Relaxed point defects in GaAlN2 (P3m1)

Each is one defect in a periodic cell, named by the atoms that it adds and removes. Nearby atoms may have rearranged, and its site needn't be the most stable one. Unless it was free, the lattice is the bulk crystal's, which may come from another functional.

Fe in place of one Al atom (Al15FeGa16N32, charge -1, atomic moments summing to 3.7 μB), loosely relaxed in r2SCAN:
64
Lattice="1.5717 8.1668 -5.0931 1.5717 8.1668 5.0931 7.8585 -2.7223 -5.0931" pbc="T T T"
Ga 9.429 5.443 -10.171
Al 7.853 4.521 -7.651
Fe 9.431 7.245 -7.677
N 7.86 -0.904 -5.757
N 6.289 1.826 -5.77
N 4.715 4.541 -5.766
N 7.854 4.532 -5.757
N 3.148 7.262 -5.762
N 6.279 7.262 -5.767
N 7.86 9.982 -5.76
N 9.432 7.247 -5.641
Ga 4.719 2.726 -5.096
Ga 7.859 2.719 -5.094
Ga 6.289 5.45 -5.104
Ga 3.145 5.45 -5.093
Ga 4.713 8.174 -5.097
Ga 7.861 8.158 -5.1
Ga 6.29 10.888 -5.094
Ga 9.429 10.889 -5.095
N 6.178 0.082 -3.181
N 1.569 8.02 -3.157
N 3.253 10.975 -3.18
N 4.712 2.748 -3.134
N 7.86 2.731 -3.128
N 3.159 5.432 -3.131
N 6.29 5.449 -3.136
N 9.426 5.439 -3.11
N 4.717 8.173 -3.132
N 7.85 8.168 -3.121
N 6.303 10.891 -3.132
N 9.422 10.866 -3.133
N 7.855 13.615 -3.127
Al 4.717 -0.89 -2.568
Al 3.151 1.821 -2.564
Al 6.278 1.823 -2.559
Al 1.577 4.542 -2.561
Al 4.721 4.544 -2.554
Al 7.857 4.54 -2.552
Al 3.147 7.251 -2.558
Al 6.284 7.263 -2.562
Al 9.43 7.263 -2.56
Al 4.71 9.999 -2.566
Al 7.857 9.976 -2.558
Al 6.284 12.706 -2.562
N 3.157 1.814 -0.681
N 4.717 4.539 -0.664
N 7.851 4.537 -0.669
N 1.575 4.553 -0.678
N 3.147 7.257 -0.666
N 6.277 7.254 -0.68
N 4.725 9.985 -0.671
N 3.147 12.709 -0.661
Ga 1.585 2.731 -0.002
Ga 3.145 5.447 0.002
Ga 6.289 5.449 0.002
Ga 1.571 8.161 0.009
Ga 4.715 8.171 -0.005
Ga 7.848 8.173 -0.001
Ga 3.142 10.882 -0.003
N 3.156 5.471 1.964
N 4.698 8.175 1.958
N 3.152 10.896 1.975
Al 1.584 4.55 2.537
Al 3.143 7.272 2.542

Fe in place of one Al atom (Al15FeGa16N32, charge +1, atomic moments summing to 3.7 μB), loosely relaxed in r2SCAN:
64
Lattice="1.5717 8.1668 -5.0931 1.5717 8.1668 5.0931 7.8585 -2.7223 -5.0931" pbc="T T T"
Fe 9.43 7.259 -7.661
Al 7.832 4.525 -7.641
N 7.861 -0.903 -5.753
N 6.289 1.816 -5.762
N 4.716 4.54 -5.761
N 7.85 4.535 -5.758
N 3.143 7.264 -5.759
N 6.279 7.257 -5.758
N 9.428 7.256 -5.811
N 7.862 9.992 -5.761
Ga 4.722 2.729 -5.094
Ga 7.859 2.719 -5.093
Ga 3.151 5.449 -5.094
Ga 6.281 5.443 -5.087
Ga 4.71 8.172 -5.093
Ga 7.812 8.194 -5.105
Ga 9.432 10.896 -5.089
N 6.253 0.024 -3.118
N 4.711 2.728 -3.132
N 7.86 2.731 -3.13
N 3.146 5.442 -3.132
N 6.286 5.447 -3.127
N 9.429 5.459 -3.145
N 1.572 8.132 -3.113
N 4.721 8.168 -3.13
N 7.87 8.162 -3.146
N 3.179 10.913 -3.119
N 6.294 10.89 -3.131
N 9.431 10.889 -3.13
N 7.857 13.614 -3.13
Al 3.147 1.816 -2.559
Al 6.286 1.847 -2.552
Al 1.572 4.544 -2.561
Al 4.716 4.539 -2.555
Al 7.854 4.545 -2.559
Al 6.29 7.255 -2.559
Al 9.432 7.262 -2.556
Al 4.742 9.972 -2.55
Al 7.863 9.984 -2.562
Al 6.284 12.705 -2.557
Al 4.69 -0.918 -2.549
Al 3.17 7.245 -2.549
N 3.146 1.818 -0.666
N 1.574 4.541 -0.668
N 4.719 4.541 -0.666
N 7.86 4.541 -0.665
N 3.152 7.259 -0.667
N 6.289 7.262 -0.666
N 4.722 9.98 -0.666
N 3.143 12.713 -0.667
Ga 1.577 2.729 -0.02
Ga 4.714 2.731 0
Ga 3.149 5.441 0
Ga 6.286 5.446 0
Ga 1.571 8.114 -0.01
Ga 4.72 8.168 0.005
Ga 7.857 8.172 -0.018
Ga 3.187 10.915 -0.014
N 3.135 10.887 1.946
N 3.146 5.453 1.962
N 4.711 8.172 1.964
Al 1.574 4.569 2.542
Al 3.145 7.265 2.533
Ga 1.573 8.168 5.073

Fe in place of one Al atom (Al15FeGa16N32, charge +3, atomic moments summing to 1.9 μB), relaxed in r2SCAN:
64
Lattice="1.5717 8.1668 -5.0931 1.5717 8.1668 5.0931 7.8585 -2.7223 -5.0931" pbc="T T T"
N 9.433 5.54 -8.197
Fe 9.432 7.262 -7.669
Al 7.793 4.529 -7.623
Al 6.245 7.21 -7.624
N 9.435 7.263 -5.918
N 7.86 -0.904 -5.783
N 6.288 1.819 -5.755
N 4.716 4.539 -5.754
N 7.855 4.546 -5.756
N 3.145 7.262 -5.754
N 6.291 7.255 -5.757
N 7.863 9.992 -5.753
Ga 4.723 2.732 -5.09
Ga 7.858 2.723 -5.092
Ga 3.155 5.45 -5.091
Ga 6.277 5.442 -5.074
Ga 4.714 8.169 -5.092
Ga 7.792 8.211 -5.089
Ga 9.432 10.902 -5.08
N 7.875 8.168 -3.153
N 6.37 -0.041 -3.106
N 4.718 2.708 -3.13
N 7.858 2.737 -3.134
N 6.286 5.446 -3.123
N 3.131 5.457 -3.13
N 4.726 8.163 -3.134
N 3.063 10.846 -3.103
N 6.268 10.888 -3.129
N 9.435 10.913 -3.124
N 7.847 13.607 -3.137
Al 3.149 1.808 -2.554
Al 1.567 4.548 -2.554
Al 4.717 4.54 -2.555
Al 7.854 4.555 -2.558
Al 6.298 7.249 -2.559
Al 9.437 7.265 -2.58
Al 7.858 9.992 -2.562
Al 6.303 1.883 -2.53
Al 3.209 7.242 -2.53
Al 4.759 9.936 -2.529
Al 6.273 12.698 -2.549
N 3.141 1.815 -0.655
N 1.568 4.539 -0.656
N 4.715 4.54 -0.669
N 7.862 4.544 -0.658
N 3.153 7.261 -0.66
N 6.292 7.263 -0.658
N 4.715 9.977 -0.661
N 3.138 12.71 -0.662
Ga 1.564 2.721 -0.076
Ga 7.867 8.166 -0.078
Ga 4.704 2.737 0.003
Ga 3.148 5.431 0.003
Ga 6.279 5.442 -0.006
Ga 1.574 8.09 0.005
Ga 4.726 8.165 0.013
Ga 3.218 10.935 0.009
N 1.58 8.183 1.941
N 3.141 10.889 1.946
N 3.132 5.432 1.963
N 4.735 8.162 1.969
Al 3.15 7.256 2.533
Al 1.552 4.603 2.564
Ga 1.574 8.178 5.015

Fe in place of one Al atom (Al15FeGa16N32, charge -3, atomic moments summing to 2.4 μB), loosely relaxed in r2SCAN:
64
Lattice="1.5717 8.1668 -5.0931 1.5717 8.1668 5.0931 7.8585 -2.7223 -5.0931" pbc="T T T"
Ga 9.414 5.462 -10.162
N 9.396 5.315 -8.282
Al 7.861 4.54 -7.67
Fe 9.81 7.475 -7.415
N 7.844 -0.914 -5.832
N 6.305 1.807 -5.766
N 4.717 4.54 -5.75
N 7.838 4.517 -5.776
N 3.143 7.283 -5.765
N 6.258 7.254 -5.776
N 7.844 9.993 -5.738
N 9.336 7.207 -5.482
Ga 6.292 -0.018 -5.068
Ga 4.757 2.722 -5.06
Ga 7.866 2.708 -5.108
Ga 6.291 5.448 -5.104
Ga 9.412 5.403 -5.081
Ga 3.162 5.484 -5.06
Ga 4.705 8.182 -5.108
Ga 7.813 8.174 -5.082
Ga 6.261 10.879 -5.067
Ga 9.427 10.892 -5.087
N 3.382 11.029 -3.38
N 6.153 0.041 -3.188
N 7.854 2.756 -3.157
N 4.741 8.149 -3.158
N 4.755 2.748 -3.106
N 9.419 5.417 -3.106
N 3.184 5.471 -3.106
N 6.293 5.451 -3.133
N 7.828 8.174 -3.105
N 6.281 10.868 -3.103
N 9.402 10.87 -3.132
N 7.825 13.594 -3.121
Al 4.717 -0.904 -2.576
Al 3.167 1.821 -2.613
Al 7.852 4.533 -2.557
Al 1.588 4.559 -2.614
Al 6.278 7.26 -2.556
Al 9.441 7.268 -2.639
Al 6.349 1.746 -2.542
Al 4.723 4.545 -2.539
Al 3.113 7.355 -2.541
Al 4.607 9.956 -2.53
Al 7.841 9.974 -2.547
Al 3.066 12.626 -2.531
Al 6.246 12.684 -2.549
N 3.169 1.802 -0.738
N 7.831 4.539 -0.68
N 1.572 4.568 -0.739
N 6.274 7.237 -0.679
N 4.702 4.532 -0.647
N 3.145 7.244 -0.644
N 4.788 9.977 -0.624
N 3.175 12.773 -0.625
Ga 3.108 10.871 -0.158
Ga 1.574 2.725 -0.119
Ga 3.12 5.43 0.026
Ga 6.275 5.439 0.014
Ga 4.715 8.166 0.007
N 3.174 10.91 1.93
N 3.119 5.455 1.99
N 4.683 8.156 1.962
Al 3.127 7.252 2.547

Fe in place of one Al atom (Al15FeGa16N32, charge -2, atomic moments summing to 2.7 μB), loosely relaxed in r2SCAN:
64
Lattice="1.5717 8.1668 -5.0931 1.5717 8.1668 5.0931 7.8585 -2.7223 -5.0931" pbc="T T T"
Ga 9.426 5.442 -10.173
Al 7.864 4.528 -7.658
Fe 9.436 7.262 -7.644
N 7.86 -0.905 -5.773
N 6.293 1.826 -5.772
N 4.716 4.54 -5.765
N 7.857 4.534 -5.761
N 3.155 7.262 -5.772
N 6.282 7.263 -5.761
N 7.856 9.989 -5.766
N 9.446 7.272 -5.588
Ga 6.282 0.001 -5.08
Ga 4.727 2.723 -5.091
Ga 7.861 2.72 -5.096
Ga 6.293 5.45 -5.108
Ga 3.148 5.457 -5.091
Ga 4.713 8.173 -5.096
Ga 7.873 8.165 -5.106
Ga 6.288 10.887 -5.091
Ga 9.429 10.889 -5.096
N 6.123 0.082 -3.194
N 1.559 7.984 -3.195
N 3.311 10.989 -3.182
N 4.715 2.749 -3.129
N 7.859 2.727 -3.132
N 3.165 5.433 -3.129
N 6.287 5.447 -3.139
N 9.419 5.432 -3.115
N 4.718 8.169 -3.132
N 7.841 8.166 -3.115
N 6.317 10.89 -3.13
N 9.42 10.86 -3.134
N 7.849 13.608 -3.128
Al 4.709 -0.895 -2.564
Al 3.154 1.82 -2.557
Al 6.284 1.798 -2.567
Al 1.579 4.547 -2.558
Al 4.72 4.542 -2.552
Al 7.854 4.534 -2.56
Al 3.125 7.269 -2.567
Al 6.28 7.261 -2.56
Al 9.431 7.262 -2.575
Al 4.717 9.995 -2.559
Al 7.862 9.971 -2.556
Al 6.28 12.703 -2.561
N 3.154 1.813 -0.677
N 4.712 4.537 -0.664
N 7.84 4.533 -0.683
N 1.573 4.551 -0.678
N 6.272 7.249 -0.682
N 3.145 7.257 -0.673
N 4.731 9.986 -0.663
N 3.153 12.719 -0.663
Ga 1.573 2.726 0.022
Ga 6.286 5.447 0.002
Ga 3.14 5.45 0.002
Ga 1.575 8.184 -0.013
Ga 4.711 8.17 -0.003
Ga 3.148 10.894 0.005
N 3.157 5.474 1.963
N 4.684 8.176 1.959
N 3.163 10.902 1.99
Al 1.582 4.536 2.534
Al 3.135 7.271 2.537

Fe in place of one Al atom (Al15FeGa16N32, atomic moments summing to 4.6 μB), relaxed in r2SCAN:
64
Lattice="1.5717 8.1668 -5.0931 1.5717 8.1668 5.0931 7.8585 -2.7223 -5.0931" pbc="T T T"
Fe 9.43 7.262 -7.655
Al 7.85 4.526 -7.649
N 7.86 -0.904 -5.757
N 6.288 1.822 -5.764
N 4.717 4.541 -5.763
N 7.858 4.538 -5.76
N 3.149 7.261 -5.764
N 6.286 7.262 -5.76
N 7.859 9.985 -5.762
N 9.431 7.261 -5.701
Ga 4.718 2.727 -5.096
Ga 7.86 2.723 -5.096
Ga 3.147 5.448 -5.096
Ga 6.288 5.447 -5.097
Ga 4.714 8.171 -5.096
Ga 7.847 8.177 -5.089
Ga 9.431 10.89 -5.095
N 6.226 0.037 -3.155
N 1.571 8.099 -3.154
N 3.206 10.928 -3.154
N 4.712 2.733 -3.132
N 7.859 2.725 -3.131
N 3.149 5.439 -3.133
N 6.287 5.447 -3.132
N 9.428 5.445 -3.123
N 4.716 8.17 -3.131
N 7.856 8.167 -3.124
N 6.298 10.893 -3.132
N 9.428 10.881 -3.132
N 7.86 13.614 -3.13
Al 4.7 -0.906 -2.557
Al 3.147 1.818 -2.558
Al 6.282 1.829 -2.557
Al 1.574 4.542 -2.558
Al 4.717 4.54 -2.556
Al 7.855 4.539 -2.558
Al 3.152 7.251 -2.557
Al 6.285 7.259 -2.558
Al 9.43 7.261 -2.559
Al 4.73 9.984 -2.556
Al 7.86 9.982 -2.558
Al 6.287 12.707 -2.559
N 3.151 1.816 -0.671
N 1.574 4.546 -0.671
N 4.717 4.541 -0.667
N 7.854 4.536 -0.671
N 3.145 7.262 -0.669
N 6.282 7.259 -0.671
N 4.718 9.985 -0.667
N 3.146 12.708 -0.667
Ga 1.58 2.729 -0.016
Ga 4.717 2.727 -0.002
Ga 3.146 5.447 -0.002
Ga 6.287 5.447 -0.002
Ga 1.573 8.155 0.005
Ga 4.714 8.17 -0.002
Ga 7.853 8.173 -0.016
Ga 3.156 10.898 0.006
N 3.15 5.456 1.961
N 4.706 8.173 1.96
N 3.145 10.892 1.97
Al 1.579 4.553 2.537
Al 3.144 7.264 2.536
Ga 1.572 8.162 5.078

Fe in place of one Al atom (Al15FeGa16N32, charge +2, atomic moments summing to 2.8 μB), relaxed in r2SCAN:
64
Lattice="1.5717 8.1668 -5.0931 1.5717 8.1668 5.0931 7.8585 -2.7223 -5.0931" pbc="T T T"
Fe 9.425 7.274 -7.677
Al 7.81 4.541 -7.629
Al 6.241 7.237 -7.63
N 9.415 7.276 -5.873
N 7.859 -0.9 -5.768
N 6.29 1.816 -5.756
N 4.716 4.539 -5.755
N 7.854 4.541 -5.755
N 3.143 7.262 -5.758
N 6.279 7.254 -5.755
N 7.86 9.996 -5.754
Ga 4.722 2.73 -5.092
Ga 7.859 2.718 -5.091
Ga 3.152 5.449 -5.094
Ga 6.279 5.444 -5.078
Ga 4.713 8.17 -5.092
Ga 7.801 8.2 -5.103
Ga 9.433 10.896 -5.084
N 7.876 8.168 -3.153
N 6.278 -0.016 -3.098
N 4.711 2.721 -3.131
N 7.856 2.723 -3.129
N 6.289 5.443 -3.123
N 3.138 5.456 -3.13
N 9.429 5.461 -3.149
N 1.593 8.217 -3.117
N 4.734 8.163 -3.132
N 3.149 10.845 -3.115
N 6.29 10.891 -3.129
N 9.441 10.912 -3.125
N 7.848 13.615 -3.131
Al 3.144 1.811 -2.56
Al 1.573 4.547 -2.556
Al 4.716 4.543 -2.553
Al 7.853 4.543 -2.557
Al 6.301 7.252 -2.559
Al 9.433 7.267 -2.57
Al 7.864 9.99 -2.561
Al 6.279 12.7 -2.551
Al 6.284 1.858 -2.536
Al 3.2 7.253 -2.539
Al 4.763 9.95 -2.542
N 3.147 1.814 -0.666
N 1.572 4.535 -0.659
N 4.717 4.543 -0.666
N 7.863 4.542 -0.657
N 3.151 7.263 -0.664
N 6.292 7.261 -0.663
N 4.723 9.975 -0.665
N 3.142 12.707 -0.664
Ga 1.578 2.717 -0.047
Ga 4.709 2.736 0.002
Ga 3.148 5.438 0.001
Ga 6.283 5.446 -0.001
Ga 1.573 8.108 -0.004
Ga 4.725 8.165 0.01
Ga 7.858 8.168 -0.039
Ga 3.2 10.916 -0.01
N 3.135 10.889 1.941
N 3.134 5.437 1.963
N 4.71 8.166 1.965
Al 3.142 7.259 2.532
Al 1.562 4.571 2.554
Ga 1.576 8.177 5.035

F in place of one N atom (Al16FGa16N31, charge +2), loosely relaxed in r2SCAN:
64
Lattice="1.5717 8.1668 -5.0931 1.5717 8.1668 5.0931 7.8585 -2.7223 -5.0931" pbc="T T T"
Al 9.433 7.259 -7.861
Al 7.85 4.538 -7.662
F 9.437 7.254 -5.857
N 7.86 -0.908 -5.752
N 6.286 1.809 -5.759
N 4.715 4.535 -5.759
N 7.85 4.543 -5.767
N 6.288 7.247 -5.767
N 3.138 7.258 -5.76
N 7.87 9.986 -5.763
Ga 4.737 2.725 -5.091
Ga 7.852 2.698 -5.092
Ga 6.275 5.437 -5.079
Ga 3.159 5.459 -5.091
Ga 4.69 8.169 -5.092
Ga 9.434 10.9 -5.079
Ga 7.646 8.287 -5.014
N 6.289 0.001 -3.124
N 4.715 2.719 -3.131
N 7.858 2.724 -3.133
N 3.142 5.443 -3.131
N 6.287 5.442 -3.129
N 1.574 8.166 -3.123
N 4.718 8.165 -3.133
N 7.864 8.164 -3.134
N 3.147 10.889 -3.126
N 6.289 10.886 -3.131
N 9.432 10.891 -3.125
N 7.86 13.612 -3.13
Al 4.713 -0.916 -2.568
Al 6.288 1.82 -2.566
Al 4.714 4.535 -2.56
Al 3.151 7.255 -2.567
Al 4.722 9.976 -2.569
Al 6.29 12.704 -2.557
Al 3.163 1.801 -2.542
Al 7.839 4.53 -2.545
Al 1.57 4.557 -2.544
Al 6.271 7.243 -2.545
Al 9.43 7.259 -2.547
Al 7.861 10.002 -2.546
N 3.149 1.814 -0.661
N 1.576 4.54 -0.663
N 4.727 4.542 -0.672
N 7.86 4.532 -0.664
N 3.152 7.264 -0.672
N 6.284 7.26 -0.664
N 4.712 9.971 -0.673
N 3.134 12.704 -0.674
Ga 1.584 2.728 -0.018
Ga 4.703 2.749 0.003
Ga 3.161 5.42 0.002
Ga 6.292 5.446 0.002
Ga 9.425 5.432 -0.016
Ga 4.726 8.161 0.013
Ga 7.846 8.166 -0.018
Ga 1.571 7.927 0.077
Ga 3.351 11.007 0.08
N 3.144 5.445 1.963
N 1.573 8.173 1.959
N 4.718 8.165 1.967
N 3.14 10.884 1.963
Al 1.572 4.544 2.523
Al 3.162 7.249 2.545

F in place of one N atom (Al16FGa16N31), loosely relaxed in r2SCAN:
64
Lattice="1.5717 8.1668 -5.0931 1.5717 8.1668 5.0931 7.8585 -2.7223 -5.0931" pbc="T T T"
Al 9.375 7.227 -8.115
Al 7.882 4.543 -7.636
F 8.861 6.932 -6.467
N 6.272 1.866 -5.763
N 4.725 4.543 -5.751
N 3.183 7.22 -5.761
N 7.876 9.955 -5.756
N 7.851 -0.912 -5.699
N 7.903 4.561 -5.725
N 6.33 7.285 -5.726
Ga 4.684 2.738 -5.075
Ga 7.859 2.74 -5.075
Ga 3.141 5.408 -5.075
Ga 6.3 5.452 -5.096
Ga 4.733 8.158 -5.074
Ga 6.296 10.878 -5.078
Ga 9.44 10.876 -5.082
Ga 7.924 8.176 -5.01
N 6.229 0.047 -3.249
N 1.585 8.093 -3.248
N 4.72 2.729 -3.11
N 7.861 2.713 -3.115
N 3.152 5.445 -3.11
N 6.286 5.443 -3.128
N 4.708 8.173 -3.113
N 3.128 10.88 -3.148
N 6.274 10.891 -3.116
N 9.43 10.891 -3.115
N 7.872 13.619 -3.104
N 7.847 8.176 -3.046
Al 6.287 1.808 -2.568
Al 3.138 7.262 -2.567
Al 6.264 7.25 -2.55
Al 4.732 -0.891 -2.543
Al 3.163 1.813 -2.526
Al 4.717 4.538 -2.54
Al 7.84 4.521 -2.55
Al 1.58 4.555 -2.527
Al 9.446 7.268 -2.527
Al 4.692 9.984 -2.529
Al 7.851 10.011 -2.54
Al 3.134 12.682 -2.53
Al 6.291 12.706 -2.544
N 7.832 4.515 -0.674
N 6.254 7.245 -0.675
N 3.129 7.288 -0.662
N 3.162 1.801 -0.644
N 4.715 4.537 -0.645
N 1.569 4.562 -0.644
N 4.668 10 -0.633
N 3.135 12.653 -0.635
Ga 7.801 8.209 -0.089
Ga 1.606 2.743 -0.04
Ga 6.29 5.445 0.021
Ga 3.139 5.457 0.014
Ga 4.71 8.181 0.012
Ga 1.613 8.22 0.083
Ga 3.007 10.809 0.119
N 3.139 5.432 1.977
N 1.575 8.151 2.048
N 4.717 8.165 1.979
N 3.178 10.908 2.098
Al 3.165 7.237 2.554
Ga 1.581 8.095 5.004

F in place of one N atom (Al16FGa16N31, charge +1, atomic moments summing to 0.6 μB), loosely relaxed in r2SCAN:
64
Lattice="1.5717 8.1668 -5.0931 1.5717 8.1668 5.0931 7.8585 -2.7223 -5.0931" pbc="T T T"
Al 9.435 7.259 -8.002
Al 7.862 4.542 -7.652
F 9.453 7.26 -6.197
N 6.283 1.836 -5.751
N 4.719 4.538 -5.751
N 7.872 4.555 -5.753
N 3.163 7.243 -5.752
N 6.312 7.26 -5.752
N 7.87 9.956 -5.751
N 7.859 -0.909 -5.739
Ga 4.717 2.731 -5.081
Ga 7.858 2.723 -5.081
Ga 3.153 5.439 -5.081
Ga 6.287 5.444 -5.082
Ga 4.718 8.165 -5.08
Ga 6.29 10.893 -5.083
Ga 9.43 10.881 -5.079
Ga 7.784 8.206 -4.991
N 6.27 0.009 -3.175
N 1.572 8.145 -3.176
N 3.167 10.901 -3.176
N 4.719 2.719 -3.121
N 7.858 2.715 -3.121
N 3.145 5.446 -3.121
N 6.284 5.441 -3.123
N 4.709 8.168 -3.119
N 7.837 8.178 -3.059
N 6.287 10.892 -3.123
N 9.43 10.891 -3.12
N 7.862 13.612 -3.114
Al 4.723 -0.909 -2.558
Al 6.288 1.806 -2.558
Al 3.137 7.262 -2.559
Al 9.428 7.258 -2.553
Al 4.714 9.984 -2.56
Al 3.168 1.801 -2.534
Al 4.712 4.533 -2.547
Al 7.834 4.519 -2.533
Al 1.573 4.563 -2.534
Al 6.259 7.245 -2.533
Al 7.855 10.009 -2.534
Al 6.29 12.704 -2.548
N 3.162 1.804 -0.658
N 4.718 4.537 -0.658
N 7.842 4.52 -0.657
N 1.573 4.559 -0.659
N 3.127 7.28 -0.658
N 6.264 7.251 -0.657
N 4.695 9.986 -0.66
N 3.138 12.686 -0.662
Ga 1.601 2.739 -0.048
Ga 3.151 5.444 0.009
Ga 6.284 5.441 0.018
Ga 4.709 8.169 0.015
Ga 7.828 8.181 -0.049
Ga 1.567 8.077 0.1
Ga 3.225 10.938 0.095
N 3.147 5.442 1.97
N 1.572 8.142 2.031
N 4.719 8.164 1.973
N 3.161 10.898 2.025
Al 1.575 4.534 2.531
Al 3.167 7.241 2.558
Ga 1.572 8.13 5.044

F in place of one N atom (Al16FGa16N31, charge -2), loosely relaxed in r2SCAN:
64
Lattice="1.5717 8.1668 -5.0931 1.5717 8.1668 5.0931 7.8585 -2.7223 -5.0931" pbc="T T T"
Al 9.513 7.307 -7.757
Al 7.925 4.615 -7.595
Al 6.388 7.278 -7.595
F 8.22 6.561 -6.766
N 7.872 -0.9 -5.772
N 6.295 1.85 -5.749
N 4.722 4.54 -5.746
N 7.847 4.466 -5.691
N 3.177 7.248 -5.749
N 6.22 7.285 -5.692
N 7.902 9.852 -5.71
Ga 4.728 2.736 -5.064
Ga 7.868 2.698 -5.059
Ga 3.163 5.447 -5.064
Ga 6.295 5.449 -5.076
Ga 4.699 8.186 -5.059
Ga 6.315 10.843 -5.095
Ga 9.444 10.859 -5.074
Ga 9.267 5.625 -4.921
Ga 7.933 7.935 -4.922
N 6.313 0.089 -3.241
N 1.662 8.144 -3.241
N 3.233 10.941 -3.237
N 4.737 2.738 -3.092
N 7.873 2.715 -3.093
N 6.296 5.449 -3.094
N 3.17 5.455 -3.092
N 4.716 8.183 -3.093
N 6.309 10.908 -3.131
N 9.447 10.926 -3.114
N 7.871 13.618 -3.103
N 7.817 8.219 -2.956
Al 3.135 1.82 -2.595
Al 1.573 4.526 -2.597
Al 9.426 7.257 -2.585
Al 6.312 1.796 -2.527
Al 4.727 4.543 -2.524
Al 7.857 4.518 -2.509
Al 3.14 7.29 -2.527
Al 6.271 7.268 -2.51
Al 4.741 9.999 -2.548
Al 7.874 10.031 -2.525
Al 6.308 12.716 -2.547
N 3.165 1.809 -0.701
N 1.579 4.557 -0.702
N 4.773 9.991 -0.665
N 3.182 12.75 -0.665
N 4.711 4.534 -0.637
N 7.826 4.518 -0.635
N 6.255 7.241 -0.636
N 3.052 7.362 -0.617
Ga 2.965 10.787 -0.286
Ga 1.605 2.741 -0.074
Ga 7.851 8.189 -0.064
Ga 6.282 5.442 0.046
Ga 3.118 5.491 -0.002
Ga 4.696 8.193 0.018
N 3.132 10.881 1.907
N 3.172 5.454 1.962
N 4.756 8.162 1.978
N 1.596 8.105 2.138
Al 1.601 4.551 2.545
Al 3.195 7.248 2.568
Ga 1.587 8.149 5.029

F in place of one N atom (Al16FGa16N31, charge -4), loosely relaxed in r2SCAN:
64
Lattice="1.5717 8.1668 -5.0931 1.5717 8.1668 5.0931 7.8585 -2.7223 -5.0931" pbc="T T T"
Al 9.433 7.149 -7.691
Al 6.256 7.219 -7.654
Al 7.874 4.527 -7.638
F 9.434 8.777 -6.843
N 7.854 -0.931 -5.811
N 7.852 4.509 -5.782
N 3.136 7.226 -5.798
N 6.163 7.239 -5.776
N 6.349 1.806 -5.722
N 4.738 4.515 -5.719
N 7.791 9.941 -5.661
Ga 9.435 6.127 -5.44
Ga 7.9 2.759 -5.068
Ga 3.174 5.437 -5.058
Ga 6.346 5.444 -5.112
Ga 4.668 8.14 -5.082
Ga 9.434 10.802 -5.073
Ga 4.79 2.702 -5.043
Ga 7.895 7.987 -5.014
Ga 6.27 10.854 -5.04
N 1.557 8.05 -3.304
N 6.19 -0.096 -3.246
N 3.242 10.805 -3.248
N 4.78 2.676 -3.076
N 7.87 2.71 -3.121
N 3.181 5.442 -3.095
N 6.278 5.426 -3.127
N 9.417 5.438 -3.094
N 4.698 8.136 -3.12
N 6.295 10.887 -3.086
N 9.441 10.857 -3.105
N 7.835 13.562 -3.128
N 7.773 8.195 -2.971
Al 9.433 7.258 -2.671
Al 7.878 4.525 -2.602
Al 6.367 1.676 -2.483
Al 3.187 1.786 -2.526
Al 1.607 4.539 -2.524
Al 4.73 4.499 -2.526
Al 6.255 7.232 -2.523
Al 3.109 7.27 -2.521
Al 4.73 9.946 -2.53
Al 7.859 9.98 -2.504
Al 3.092 12.578 -2.488
Al 6.267 12.683 -2.513
N 3.166 1.77 -0.656
N 7.802 4.459 -0.7
N 3.141 7.226 -0.66
N 6.243 7.19 -0.656
N 4.868 9.961 -0.658
N 1.581 4.54 -0.646
N 4.683 4.493 -0.64
N 3.227 12.678 -0.574
Ga 1.577 2.693 -0.069
Ga 9.397 5.393 -0.123
Ga 7.837 8.123 -0.068
Ga 6.266 5.391 0.003
Ga 3.12 5.465 0.035
Ga 4.666 8.157 -0.01
Ga 3.117 10.717 0.083
N 3.12 5.394 2.002
N 4.692 8.146 1.958
N 3.24 10.918 2.124
Al 3.094 7.246 2.493

F in place of one N atom (Al16FGa16N31, charge -3, atomic moments summing to 0.5 μB), loosely relaxed in r2SCAN:
64
Lattice="1.5717 8.1668 -5.0931 1.5717 8.1668 5.0931 7.8585 -2.7223 -5.0931" pbc="T T T"
Al 9.436 7.201 -7.714
Al 7.867 4.524 -7.632
F 9.428 8.752 -6.796
N 7.85 -0.932 -5.784
N 7.887 4.541 -5.766
N 3.113 7.229 -5.787
N 6.142 7.237 -5.788
N 6.354 1.818 -5.74
N 4.744 4.516 -5.731
N 7.788 9.938 -5.661
Ga 9.42 5.972 -5.252
Ga 4.796 2.708 -5.05
Ga 7.91 2.755 -5.077
Ga 3.177 5.429 -5.064
Ga 6.333 5.448 -5.112
Ga 4.655 8.149 -5.089
Ga 9.435 10.801 -5.082
Ga 6.264 10.861 -5.054
Ga 7.851 7.973 -5.048
N 6.198 -0.087 -3.236
N 1.564 8.097 -3.218
N 3.234 10.807 -3.232
N 4.768 2.68 -3.085
N 7.873 2.707 -3.122
N 3.179 5.436 -3.101
N 6.287 5.422 -3.13
N 9.418 5.456 -3.129
N 4.699 8.132 -3.124
N 6.293 10.887 -3.1
N 9.443 10.87 -3.114
N 7.841 13.564 -3.127
N 7.795 8.185 -2.999
Al 4.678 -0.945 -2.57
Al 7.876 4.521 -2.593
Al 9.427 7.265 -2.606
Al 6.352 1.693 -2.482
Al 3.173 1.784 -2.542
Al 1.597 4.533 -2.547
Al 4.733 4.501 -2.531
Al 6.262 7.229 -2.537
Al 3.123 7.253 -2.52
Al 4.743 9.944 -2.54
Al 7.862 9.983 -2.529
Al 3.104 12.59 -2.488
Al 6.268 12.682 -2.525
N 3.151 1.78 -0.668
N 1.584 4.533 -0.664
N 7.827 4.47 -0.69
N 3.115 7.248 -0.653
N 6.252 7.193 -0.667
N 4.888 9.948 -0.671
N 4.693 4.508 -0.644
N 3.228 12.658 -0.573
Ga 1.579 2.702 -0.059
Ga 9.399 5.405 -0.065
Ga 7.83 8.141 -0.065
Ga 6.278 5.393 0.004
Ga 3.121 5.46 0.022
Ga 4.68 8.149 -0.016
Ga 3.155 10.687 0.023
N 3.119 5.403 1.994
N 4.687 8.143 1.95
N 3.203 10.899 2.072
Al 3.099 7.247 2.501
